Relaxed surfaces of MgFeTi4O10 (Amm2)

Miller indices refer to the conventional cell with roughly a = 10.1 Å, b = 3.7 Å, c = 9.8 Å. A slab's termination, or an adsorbate's site, needn't be the most stable one. Unless it was free, the lattice is the bulk crystal's, which may come from another functional.

A (100) slab (4 Fe, 4 Mg, 40 O and 16 Ti atoms), relaxed in r2SCAN with the first 32 atoms held:
64
Lattice="5.2037 0 0 -2.5152 6.9808 0 0 0 33.4071" pbc="T T F"
Mg 5.198 0.002 12.371
O -0.12 2.05 12.371
Mg 1.339 3.492 12.371
O 1.224 5.54 12.371
O 2.696 2.969 13.742
O -1.164 6.46 13.742
Ti 4.317 2.346 14.197
Ti 0.457 5.836 14.197
O 4.128 0.414 14.251
O 0.268 3.905 14.251
O 0.754 1.713 15.475
Ti 1.888 3.281 15.542
O 2.099 5.204 15.475
Ti -1.972 6.772 15.542
O 3.538 2.645 16.015
O -0.321 6.136 16.015
O 5.068 0.053 17.392
Fe -0.333 2.135 17.392
O 1.208 3.543 17.392
Fe 1.012 5.625 17.392
O 3.538 2.645 18.768
O -0.321 6.136 18.768
Ti 1.888 3.281 19.242
Ti -1.972 6.772 19.242
O 0.754 1.713 19.309
O 2.099 5.204 19.309
O 4.128 0.414 20.533
O 0.268 3.905 20.533
Ti 4.317 2.346 20.587
Ti 0.457 5.836 20.587
O 2.696 2.969 21.041
O -1.164 6.46 21.041
O 4.833 0.142 7.493
Fe -0.152 2.062 7.504
O 0.974 3.632 7.493
Fe 1.192 5.552 7.504
O 3.534 2.647 8.68
O -0.325 6.137 8.68
Ti 1.925 3.266 9.196
Ti -1.935 6.757 9.196
O 0.818 1.689 9.353
O 2.162 5.179 9.352
O 4.115 0.419 10.5
O 0.256 3.909 10.5
Ti 4.325 2.342 10.551
Ti 0.466 5.832 10.551
O 2.708 2.965 11.006
O -1.152 6.455 11.006
Mg 5.17 0.013 22.366
O -0.12 2.05 22.418
Mg 1.311 3.503 22.366
O 1.225 5.54 22.418
O 2.724 2.959 23.723
O -1.135 6.449 23.723
O 4.141 0.409 24.271
O 0.281 3.9 24.271
Ti -0.8 2.312 24.357
Ti 0.545 5.802 24.357
Ti 1.989 3.242 25.357
Ti -1.871 6.732 25.357
O 0.802 1.695 25.51
O 2.147 5.185 25.51
O 3.518 2.654 26.013
O -0.341 6.144 26.013

A (010) slab (12 Fe, 12 Mg, 120 O and 48 Ti atoms), relaxed in r2SCAN:
192
Lattice="13.97 0 0 0.4664 13.9622 0 0 0 24.0538" pbc="T T F"
O 11.928 0.066 7.135
O 13.972 2.043 7.135
O 5.176 7.047 7.135
O 7.22 9.025 7.135
O 3.678 3.42 7.231
O 10.896 10.401 7.231
O 8.448 1.287 7.346
O 11.26 2.802 7.288
O 0.998 4.193 7.274
O 12.868 5.562 7.346
O 2.995 6.123 7.274
O 1.696 8.268 7.346
O 4.509 9.783 7.288
O 8.216 11.174 7.274
O 6.116 12.543 7.346
O 10.213 13.105 7.274
Mg 13.907 0.066 7.396
O 2.065 0.623 7.354
O 6.526 4.938 7.354
Mg 7.155 7.047 7.396
O 9.283 7.605 7.354
O 13.744 11.919 7.354
Ti 10.412 1.067 7.479
Ti 1.932 2.597 7.477
Ti 13.022 3.591 7.479
Ti 4.558 5.137 7.477
Fe 1.041 6.146 7.498
Ti 3.661 8.048 7.479
Ti 9.15 9.578 7.477
Ti 6.27 10.572 7.479
Ti 11.776 12.118 7.477
Fe 8.259 13.127 7.498
Ti 2.472 0.089 9.086
O 4.346 0.744 9.1
Ti 7.922 1.722 9.082
Fe 4.341 2.734 9.133
O 6.33 2.663 9.1
O 8.605 3.571 9.115
Ti 7.047 4.513 9.086
O 10.58 5.481 9.115
Ti 12.451 6.102 9.082
Ti 9.69 7.07 9.086
O 11.564 7.725 9.1
Ti 1.17 8.703 9.082
O 13.548 9.644 9.1
Fe 11.559 9.715 9.133
O 1.854 10.552 9.115
Ti 14.265 11.494 9.086
O 3.829 12.462 9.115
Ti 5.699 13.083 9.082
Mg 10.595 3.49 9.231
O 7.792 6.388 9.206
O 0.319 6.892 9.235
Mg 3.843 10.471 9.231
O 1.04 13.369 9.206
O 7.537 13.874 9.235
O 10.164 1.339 9.257
O 2.157 2.335 9.263
O 12.758 3.848 9.257
O 4.812 4.904 9.263
O 3.412 8.32 9.257
O 9.375 9.316 9.263
O 6.007 10.83 9.257
O 12.03 11.885 9.263
O 2.171 0.512 11.041
O 8.334 1.412 11.027
O 6.634 4.829 11.041
O 12.747 5.68 11.027
O 9.389 7.493 11.041
O 1.582 8.393 11.027
O 13.852 11.81 11.041
O 5.995 12.661 11.027
O 11.18 2.884 11.137
O 3.719 3.377 11.122
Fe 0.98 6.208 11.081
Mg 7.221 6.978 11.055
O 4.429 9.865 11.137
O 10.937 10.358 11.122
Fe 8.199 13.19 11.081
Mg 0.469 13.959 11.055
O 11.98 0.081 11.157
Ti 10.452 1.018 11.196
O 13.956 1.992 11.157
Ti 1.883 2.634 11.202
Ti 13.07 3.55 11.196
O 0.984 4.226 11.16
Ti 4.523 5.187 11.202
O 2.962 6.139 11.16
O 5.228 7.062 11.157
Ti 3.7 7.999 11.196
O 7.204 8.973 11.157
Ti 9.101 9.615 11.202
Ti 6.318 10.531 11.196
O 8.202 11.207 11.16
Ti 11.741 12.168 11.202
O 10.18 13.12 11.16
Ti 7.899 1.696 12.849
Ti 12.477 6.125 12.849
Ti 1.147 8.678 12.849
Ti 5.725 13.106 12.849
Ti 2.475 0.06 12.856
O 4.359 0.736 12.893
O 6.337 2.649 12.893
O 8.604 3.571 12.895
Ti 7.076 4.509 12.856
O 10.58 5.482 12.895
O 7.804 6.375 12.914
O 0.342 6.869 12.931
Ti 9.694 7.041 12.856
O 11.577 7.717 12.893
O 13.555 9.63 12.893
O 1.852 10.552 12.895
Ti 14.294 11.49 12.856
O 3.828 12.463 12.895
O 1.052 13.356 12.914
O 7.56 13.85 12.931
O 10.009 1.338 13.011
O 2.152 2.188 13.025
Fe 4.356 2.718 12.975
Mg 10.597 3.488 12.995
O 12.765 4.004 13.011
O 4.959 4.903 13.025
O 3.257 8.319 13.011
O 9.37 9.17 13.025
Fe 11.574 9.699 12.975
Mg 3.845 10.469 12.995
O 6.013 10.985 13.011
O 12.177 11.884 13.025
Mg 0 0 14.821
O 2.164 0.357 14.795
O 8.186 1.412 14.79
O 11.167 2.898 14.845
O 3.693 3.403 14.816
O 6.789 4.83 14.795
O 12.752 5.828 14.79
Mg 7.218 6.981 14.821
O 9.382 7.339 14.795
O 1.434 8.393 14.79
O 4.416 9.879 14.845
O 10.912 10.384 14.816
O 14.007 11.811 14.795
O 6 12.809 14.79
O 11.981 0.081 14.936
O 13.956 1.991 14.936
Fe 0.964 6.225 14.922
O 5.229 7.062 14.936
O 7.204 8.972 14.936
Fe 8.183 13.206 14.922
Ti 10.423 1.023 14.966
Ti 1.856 2.612 14.969
Ti 13.066 3.58 14.966
O 0.969 4.235 14.95
Ti 4.546 5.213 14.969
O 2.954 6.154 14.95
Ti 3.671 8.004 14.966
Ti 9.074 9.593 14.969
Ti 6.314 10.561 14.966
O 8.188 11.216 14.95
Ti 11.764 12.194 14.969
O 10.172 13.135 14.95
Ti 2.428 0.101 16.572
Ti 7.934 1.646 16.575
Fe 4.416 2.656 16.556
Ti 7.036 4.558 16.572
Ti 12.526 6.088 16.575
Ti 9.646 7.082 16.572
Ti 1.182 8.628 16.575
Fe 11.635 9.637 16.556
Ti 14.255 11.539 16.572
Ti 5.774 13.069 16.575
O 9.902 1.447 16.697
O 2.274 2.071 16.706
Mg 10.53 3.556 16.653
O 12.659 4.114 16.697
O 5.073 4.778 16.706
O 3.15 8.429 16.697
O 9.492 9.052 16.706
Mg 3.779 10.537 16.653
O 5.907 11.095 16.697
O 12.291 11.759 16.706
O 4.373 0.702 16.779
O 6.371 2.634 16.779
O 7.884 6.293 16.764
O 0.301 6.911 16.823
O 11.591 7.683 16.779
O 13.589 9.615 16.779
O 1.132 13.274 16.764
O 7.519 13.893 16.823
O 8.552 3.557 16.916
O 10.596 5.533 16.916
O 1.801 10.538 16.916
O 3.844 12.514 16.916

A (302) slab (8 Fe, 8 Mg, 80 O and 32 Ti atoms, net moment 0.2 μB), relaxed in r2SCAN with the first 56 atoms held:
128
Lattice="7.4806 0 0 -1.8702 17.6936 0 0 0 25.3516" pbc="T T F"
O 1.87 2.027 10.604
O 5.61 2.027 10.604
O 1.87 9.685 10.76
O 5.61 9.685 10.76
Mg 1.87 4.003 10.907
Mg 5.61 4.003 10.907
Ti 0 9.316 11.096
Ti 3.74 9.316 11.096
Ti 1.87 0.339 11.215
Ti 5.61 0.339 11.215
O 0 15.859 11.161
O 3.74 15.859 11.161
Ti 1.87 15.415 11.387
Ti 5.61 15.415 11.387
Ti 0 6.41 11.466
Ti 3.74 6.41 11.466
O 1.87 17.576 11.465
O 5.61 17.576 11.465
Fe 1.873 11.733 11.677
Fe 5.613 11.733 11.677
O 1.87 6.014 11.804
O 5.61 6.014 11.804
O 1.87 13.69 12
O 5.61 13.69 12
O 0.001 10.966 12.206
O 3.741 10.966 12.206
O 0 8.129 12.49
O 3.74 8.129 12.49
O 1.87 3.584 12.862
O 5.61 3.584 12.862
O 1.87 0.699 13.185
O 5.61 0.699 13.185
O 1.87 15.723 13.36
O 5.61 15.723 13.36
O 0 5.687 13.516
O 3.74 5.687 13.516
Mg 0 0.005 13.663
Mg 3.74 0.005 13.663
Ti 1.87 5.318 13.852
Ti 5.611 5.318 13.852
O 1.87 11.861 13.917
O 5.61 11.861 13.917
Ti 1.87 14.035 13.971
Ti 5.61 14.035 13.971
Ti 0 11.416 14.143
Ti 3.74 11.416 14.143
Ti 1.87 2.412 14.222
Ti 5.61 2.412 14.222
O 0 13.578 14.221
O 3.74 13.578 14.221
Fe 0.002 7.735 14.433
Fe 3.743 7.735 14.433
O 0 2.016 14.56
O 3.74 2.016 14.56
O 0 9.692 14.756
O 3.74 9.692 14.756
O 1.869 11.585 7.37
O 5.61 11.585 7.371
O -0.001 5.839 7.737
O 3.74 5.839 7.737
O 1.87 8.602 7.853
O 5.61 8.603 7.852
Mg 0 7.827 8.117
Mg 3.74 7.827 8.117
O -0.001 13.774 8.05
O 3.74 13.773 8.05
O -0.001 2.154 8.214
O 3.741 2.154 8.214
Ti 1.87 13.13 8.325
Ti 5.61 13.13 8.325
Ti 0 4.356 8.546
Ti 3.74 4.356 8.546
Ti 1.87 10.243 8.647
Ti 5.61 10.242 8.647
Ti 1.87 1.757 8.732
Ti 5.61 1.758 8.732
O 1.87 3.86 8.695
O 5.61 3.86 8.696
Fe -0.001 15.569 8.977
Fe 3.739 15.567 8.976
O 1.87 0.006 9.122
O 5.61 0.008 9.127
O 0 10.033 9.127
O 3.74 10.033 9.127
O 1.87 15.142 9.418
O 5.61 15.141 9.419
O 1.871 12.169 9.789
O 5.611 12.169 9.79
O -0.001 7.544 10.104
O 3.74 7.544 10.104
O 0 4.666 10.438
O 3.74 4.666 10.438
O 1.872 7.006 14.955
O 5.612 7.005 14.955
O 1.87 4.176 15.235
O 5.61 4.177 15.235
O 1.87 17.289 15.595
O 5.61 17.289 15.595
O 1.87 14.334 15.896
O 5.61 14.334 15.896
O -0.001 11.724 16.249
O 3.74 11.724 16.249
O 1.87 1.697 16.26
O 5.61 1.696 16.26
Mg 0 13.831 16.297
Mg 3.74 13.831 16.297
Ti 0 9.964 16.623
Ti 3.74 9.963 16.623
Ti 0 1.387 16.677
Ti 3.74 1.387 16.677
Ti 1.87 7.339 16.83
Ti 5.611 7.339 16.83
O 0 7.867 16.769
O 3.74 7.867 16.768
Ti 1.87 16.239 17.003
Ti 5.61 16.24 17.003
O 1.87 9.595 17.122
O 5.61 9.595 17.122
Fe 1.87 3.839 17.2
Fe 5.61 3.839 17.2
O 0 15.632 17.297
O 3.74 15.632 17.297
O 0 3.181 17.423
O 3.74 3.181 17.423
O 1.87 5.811 17.58
O 5.611 5.811 17.581
O 0 0.127 17.982
O 3.74 0.127 17.982

A (011) slab (6 Fe, 6 Mg, 60 O and 24 Ti atoms), relaxed in r2SCAN with the first 32 atoms held:
96
Lattice="10.4073 0 0 5.2037 10.0418 0 0 0 23.8721" pbc="T T F"
O 3.764 1.88 10.84
O 8.968 1.88 10.84
O 8.968 8.162 10.84
O 14.172 8.162 10.84
O 2.825 5.021 11.203
O 8.028 5.021 11.203
Mg 2.694 0 11.253
Mg 7.897 0 11.253
Ti 2.145 3.171 11.464
Ti 7.349 3.171 11.464
Ti 7.349 6.871 11.464
Ti 12.552 6.871 11.464
O 1.336 1.371 11.775
O 6.54 1.371 11.775
O 6.54 8.67 11.775
O 11.744 8.67 11.775
O 5.698 3.644 12.1
O 10.902 3.644 12.1
O 5.698 6.397 12.1
O 10.902 6.397 12.1
Ti 4.92 1.826 12.4
Ti 10.123 1.826 12.4
Ti 4.92 8.216 12.4
Ti 10.123 8.216 12.4
Fe 4.367 5.021 12.615
Fe 9.571 5.021 12.615
O 4.152 0 12.695
O 9.356 0 12.695
O 3.278 3.104 13.032
O 8.482 3.104 13.032
O 8.482 6.938 13.032
O 13.686 6.938 13.032
O 2.257 1.941 7.404
O 7.461 1.941 7.404
O 7.461 8.1 7.404
O 12.664 8.1 7.404
O 6.58 5.021 7.604
O 11.784 5.021 7.604
Mg 1.319 0 7.816
Mg 6.523 0 7.816
Ti 6.097 3.195 8.043
Ti 11.301 3.195 8.043
Ti 6.097 6.847 8.043
Ti 11.301 6.847 8.043
O 5.105 1.392 8.054
O 10.309 1.392 8.054
O 5.105 8.65 8.054
O 10.309 8.65 8.054
O 4.339 3.629 8.595
O 9.542 3.629 8.595
O 4.339 6.413 8.595
O 9.542 6.413 8.595
Ti 3.53 1.839 8.804
Ti 8.733 1.839 8.804
Ti 8.733 8.203 8.804
Ti 13.937 8.203 8.804
Fe 3.018 5.021 9.065
Fe 8.221 5.021 9.065
O 2.79 0 9.19
O 7.993 0 9.19
O 1.869 3.176 9.563
O 7.073 3.176 9.563
O 7.073 6.866 9.563
O 12.276 6.866 9.563
O 5.152 1.809 14.315
O 10.355 1.809 14.315
O 5.152 8.233 14.315
O 10.355 8.233 14.315
O 4.178 5.021 14.691
O 9.381 5.021 14.691
Mg 3.969 0 14.755
Mg 9.173 0 14.755
Ti 3.521 3.159 15.069
Ti 8.725 3.159 15.069
Ti 8.725 6.883 15.069
Ti 13.928 6.883 15.069
O 2.682 1.4 15.291
O 7.885 1.4 15.291
O 7.885 8.641 15.291
O 13.089 8.641 15.291
Ti 0.951 1.811 15.823
Ti 6.155 1.811 15.823
O 1.921 3.637 15.796
O 7.125 3.637 15.797
O 7.125 6.405 15.797
O 12.329 6.405 15.796
Ti 6.155 8.231 15.823
Ti 11.358 8.231 15.823
Fe 5.712 5.021 16.022
Fe 10.916 5.021 16.022
O 0.42 0 16.251
O 5.624 0 16.251
O 4.787 3.069 16.471
O 9.991 3.069 16.471
O 4.787 6.973 16.471
O 9.991 6.973 16.471

A (100) slab (8 Fe, 8 Mg, 80 O and 32 Ti atoms), relaxed in r2SCAN:
128
Lattice="7.4806 0 0 -3.7403 9.712 0 0 0 34.7836" pbc="T T F"
O -1.87 5.304 7.513
O 1.87 5.304 7.513
Fe 0 5.789 7.54
Fe 3.74 5.789 7.54
O 1.87 2.513 8.693
O 5.61 2.513 8.693
O -0.001 7.417 8.693
O 3.74 7.417 8.693
Ti 1.87 4.21 9.175
Ti 5.61 4.21 9.175
O -1.87 9.563 9.245
O 1.87 9.563 9.245
O 0 4.712 9.376
O 3.74 4.712 9.376
Ti 0 9.056 9.426
Ti 3.74 9.056 9.426
Ti 1.87 1.675 10.406
Ti 5.611 1.675 10.406
O 0 1.148 10.496
O 3.74 1.148 10.496
O -1.871 6.037 10.495
O 1.87 6.037 10.495
Ti -0.001 6.437 10.546
Ti 3.74 6.437 10.546
O 1.87 3.393 10.982
O 5.611 3.393 10.982
O 0.001 8.245 11.064
O 3.741 8.245 11.064
O 0 5.699 12.341
O 3.74 5.699 12.341
Mg 0 0.049 12.408
Mg 3.741 0.049 12.408
O 1.87 0.857 12.382
O 5.611 0.857 12.382
Mg 1.87 4.846 12.364
Mg 5.61 4.846 12.364
O 1.87 3.414 13.737
O 5.61 3.414 13.737
O -0.001 8.272 13.75
O 3.739 8.272 13.75
Ti 1.87 1.667 14.155
Ti 5.611 1.667 14.155
O -1.87 6.018 14.226
O 1.87 6.018 14.226
Ti 0 6.544 14.223
Ti 3.74 6.544 14.223
O 0 1.161 14.267
O 3.741 1.161 14.267
Ti 1.87 4.266 15.536
Ti 5.611 4.266 15.536
O 0 4.777 15.475
O 3.74 4.777 15.475
Ti 0 9.148 15.55
Ti 3.741 9.148 15.55
O -1.87 9.631 15.472
O 1.87 9.631 15.472
O 1.87 2.516 16.014
O 5.611 2.516 16.014
O 0 7.364 16.016
O 3.741 7.364 16.016
O 0.001 0.155 17.398
O 3.741 0.155 17.398
Fe 1.873 1.085 17.372
Fe 5.613 1.085 17.372
O -1.869 5.011 17.386
O 1.871 5.011 17.386
Fe 0.003 5.941 17.411
Fe 3.743 5.941 17.411
O 1.87 2.508 18.767
O 5.611 2.508 18.767
O 0 7.372 18.77
O 3.741 7.372 18.77
Ti 1.871 4.292 19.234
Ti 5.611 4.292 19.234
Ti 0 9.122 19.248
Ti 3.741 9.122 19.248
O 0 4.775 19.312
O 3.74 4.775 19.312
O -1.87 9.633 19.309
O 1.87 9.633 19.309
O -1.87 6.017 20.517
O 1.87 6.017 20.517
O 0 1.162 20.558
O 3.74 1.162 20.558
Ti 1.87 1.688 20.561
Ti 5.61 1.688 20.561
Ti 0 6.523 20.629
Ti 3.74 6.523 20.629
O 1.869 3.416 21.033
O 5.609 3.416 21.033
O 0 8.27 21.047
O 3.74 8.27 21.047
O 1.87 0.843 22.442
O 5.61 0.843 22.442
Mg -1.87 4.905 22.376
Mg 1.87 4.905 22.376
O 0 5.713 22.402
O 3.74 5.713 22.402
Mg 0 9.702 22.419
Mg 3.74 9.702 22.419
O 1.871 3.389 23.72
O 5.611 3.389 23.72
O 0 8.249 23.802
O 3.741 8.249 23.802
Ti 1.869 1.581 24.237
Ti 5.61 1.581 24.237
O 0 1.181 24.289
O 3.74 1.181 24.289
O -1.87 6.004 24.288
O 1.87 6.004 24.288
Ti 0 6.531 24.377
Ti 3.741 6.531 24.377
Ti 1.87 4.2 25.358
Ti 5.61 4.2 25.358
O -1.87 9.568 25.408
O 1.87 9.568 25.408
O 0 4.708 25.538
O 3.74 4.708 25.538
Ti 0 9.066 25.608
Ti 3.74 9.066 25.608
O 1.87 2.561 26.09
O 5.61 2.561 26.09
O -0.001 7.369 26.09
O 3.74 7.369 26.09
Fe 1.87 0.933 27.243
Fe 5.61 0.933 27.243
O 0 0.448 27.27
O 3.74 0.448 27.27
